Relaxed structures: Ag(111) on TiAl-ended Ti3AlN(001) (antiperovskite structure)

The metal film is strained to fit the substrate, and the learned potential PET-MAD placed it. DFT then relaxed the substrate's upper half and the film's two nearest planes, with the rest of the film rigid.

The substrate's slab alone (10 Al, 10 N and 30 Ti atoms), relaxed in r2SCAN+rVV10:
50
Lattice="4.1047 4.1047 0 -8.2094 12.3141 0 0 0 26.9548" pbc="T T F"
N 2.053 2.053 5.5
N -2.052 6.157 5.5
N 2.053 6.158 5.5
N -6.156 10.262 5.5
N -2.052 10.262 5.5
Ti 0.001 2.052 5.82
Ti -2.052 4.105 5.819
Ti 2.052 4.105 5.819
Ti -4.104 6.157 5.82
Ti 0 6.157 5.82
Ti -2.052 8.21 5.819
Ti -4.104 10.262 5.82
Ti -6.157 12.314 5.819
Ti -2.052 12.314 5.819
Ti -4.104 14.366 5.82
Al 0 0 7.698
Ti 2.052 2.052 7.698
Al 0 4.105 7.698
Ti -2.052 6.157 7.698
Ti 2.052 6.157 7.698
Al -4.105 8.209 7.698
Al 0 8.209 7.698
Ti -6.157 10.262 7.698
Ti -2.052 10.262 7.698
Al -4.105 12.314 7.698
Ti 0 2.052 9.75
N 2.052 2.052 9.75
Ti -2.052 4.105 9.75
Ti 2.052 4.105 9.75
Ti -4.105 6.157 9.75
N -2.052 6.157 9.75
Ti 0 6.157 9.75
N 2.052 6.157 9.75
Ti -2.052 8.209 9.75
N -6.157 10.262 9.75
Ti -4.105 10.262 9.75
N -2.052 10.262 9.75
Ti -6.157 12.314 9.75
Ti -2.052 12.314 9.75
Ti -4.105 14.366 9.75
Al 0 -0.001 11.758
Ti 2.052 2.052 11.779
Al 0 4.104 11.758
Ti -2.053 6.157 11.779
Ti 2.052 6.157 11.779
Al -4.104 8.209 11.758
Al 0 8.209 11.758
Ti -6.157 10.261 11.779
Ti -2.053 10.261 11.779
Al -4.104 12.313 11.758

The strained film alone (48 Ag atoms), relaxed in r2SCAN+rVV10:
48
Lattice="4.1047 4.1047 0 -8.2094 12.3141 0 0 0 26.9548" pbc="T T F"
Ag -0.332 2.556 14.014
Ag 1.72 4.608 14.014
Ag -1.017 5.292 14.014
Ag -3.753 5.976 14.014
Ag 1.036 7.344 14.014
Ag -1.701 8.028 14.014
Ag -4.437 8.713 14.014
Ag -2.385 10.765 14.014
Ag -5.121 11.449 14.014
Ag -7.858 12.133 14.014
Ag -3.069 13.501 14.014
Ag -5.805 14.185 14.014
Ag 0.838 1.381 16.39
Ag 2.89 3.434 16.39
Ag 0.154 4.118 16.39
Ag -2.583 4.802 16.39
Ag 2.206 6.17 16.39
Ag -0.53 6.854 16.39
Ag -3.267 7.538 16.39
Ag -1.214 9.591 16.39
Ag -3.951 10.275 16.39
Ag -6.687 10.959 16.39
Ag -1.899 12.327 16.39
Ag -4.635 13.011 16.39
Ag 1.318 2.948 18.735
Ag -1.418 3.632 18.735
Ag 3.37 5 18.735
Ag 0.634 5.685 18.735
Ag -2.103 6.369 18.735
Ag -0.05 8.421 18.735
Ag -2.787 9.105 18.735
Ag -5.523 9.789 18.735
Ag -0.734 11.157 18.735
Ag -3.471 11.842 18.735
Ag -6.207 12.526 18.735
Ag -4.155 14.578 18.735
Ag -0.278 2.492 21.088
Ag 1.774 4.544 21.088
Ag -0.962 5.228 21.088
Ag -3.699 5.912 21.088
Ag 1.09 7.281 21.088
Ag -1.646 7.965 21.088
Ag -4.383 8.649 21.088
Ag -2.331 10.701 21.088
Ag -5.067 11.386 21.088
Ag -7.803 12.07 21.088
Ag -3.015 13.438 21.088
Ag -5.751 14.122 21.088
